Relaxed point defects in La2Y2CaW2O12 (C2/m)

Each is one defect in a periodic cell, named by the atoms that it adds and removes. Nearby atoms may have rearranged, and its site needn't be the most stable one. Unless it was free, the lattice is the bulk crystal's, which may come from another functional.

One W vacancy (Ca6La12O72W11Y12), relaxed in r2SCAN:
113
Lattice="-3.867 8.7663 -7.2148 -3.867 -8.7663 -7.2148 -20.4052 0 -14.1046" pbc="T T T"
Y -26.5 2.823 -25.933
Y -26.574 -2.931 -25.825
O -24.955 -1.468 -25.456
O -24.831 1.426 -25.336
O -23.932 -5.467 -22.76
La -21.454 0.012 -22.784
O -23.857 -2.732 -22.603
O -23.921 0.089 -22.584
O -23.837 2.954 -22.563
O -22.475 -4.304 -20.851
O -22.483 -1.285 -20.75
O -22.495 1.429 -20.759
O -22.477 4.563 -20.761
O -22.96 7.591 -20.757
O -22.393 -7.197 -20.607
O -18.307 2.914 -20.201
O -18.47 -0.019 -20.072
La -20.677 -2.921 -20.04
La -20.7 2.963 -19.987
Y -16.382 2.919 -18.797
Y -22.635 -0.006 -18.668
O -14.638 -1.476 -18.435
O -14.656 1.453 -18.412
O -21.011 -4.392 -18.276
O -21.029 1.472 -18.26
O -20.976 -1.482 -18.241
O -21.046 4.379 -18.229
Ca -19.163 -5.844 -17.795
Ca -19.139 0.016 -17.805
Ca -19.19 5.797 -17.769
O -17.299 -4.369 -17.36
O -17.265 -1.495 -17.396
O -17.269 1.42 -17.39
O -17.367 4.317 -17.313
Y -15.607 -0.022 -16.933
Y -15.724 5.778 -16.864
O -13.545 -2.934 -15.695
La -11.215 0.051 -15.725
O -13.53 2.868 -15.687
La -17.585 -2.893 -15.637
O -19.668 0.584 -15.639
O -19.996 -3.109 -15.542
O -13.686 -0.035 -15.548
La -17.74 2.691 -15.49
O -13.722 5.813 -15.54
O -15.829 -7.244 -14.861
O -15.837 -4.443 -14.862
O -15.847 -1.419 -14.852
O -15.821 1.332 -14.883
O -15.839 7.218 -14.855
O -15.842 4.37 -14.849
W -14.07 -7.491 -14.267
W -14.07 -4.216 -14.267
W -14.07 -1.638 -14.267
W -14.07 1.59 -14.267
W -14.07 4.165 -14.267
W -14.07 7.453 -14.267
O -12.31 -7.244 -13.673
O -12.302 -4.443 -13.673
O -12.292 -1.419 -13.683
O -12.318 1.332 -13.651
O -12.297 4.37 -13.685
O -12.3 7.218 -13.679
O -8.143 -3.109 -12.992
O -14.453 -0.035 -12.986
La -10.399 2.691 -13.044
O -14.417 5.813 -12.994
La -10.554 -2.893 -12.897
O -8.471 0.584 -12.895
O -14.594 -2.934 -12.84
La -16.924 0.051 -12.809
O -14.609 2.868 -12.847
Y -12.415 5.778 -11.67
Y -12.532 -0.022 -11.601
O -10.84 -4.369 -11.174
O -10.773 4.317 -11.221
O -10.874 -1.495 -11.138
O -10.87 1.42 -11.144
Ca -8.949 5.797 -10.765
Ca -8.976 -5.844 -10.739
Ca -9 0.016 -10.729
O -7.128 -4.392 -10.258
O -7.163 -1.482 -10.293
O -7.11 1.472 -10.274
O -7.093 4.379 -10.306
O -13.501 -1.476 -10.099
O -13.483 1.453 -10.122
Y -5.504 -0.006 -9.866
Y -11.757 2.919 -9.737
La -7.462 -2.921 -8.494
O -9.669 -0.019 -8.462
La -7.439 2.963 -8.548
O -9.832 2.914 -8.334
O -5.746 -7.197 -7.927
O -5.656 -1.285 -7.784
O -5.644 1.429 -7.775
O -5.662 4.563 -7.773
O -5.179 7.591 -7.777
O -5.664 -4.304 -7.683
W -3.867 -4.46 -7.215
W -3.867 -1.499 -7.215
W -3.867 1.657 -7.215
W -3.867 4.645 -7.215
W -3.867 8.734 -7.215
O -4.302 2.954 -5.972
O -4.282 -2.732 -5.932
O -4.218 0.089 -5.95
O -4.207 -5.467 -5.774
La -6.685 0.012 -5.75
O -3.308 1.426 -3.198
O -3.185 -1.468 -3.078
Y -1.565 -2.931 -2.71
Y -1.64 2.823 -2.601
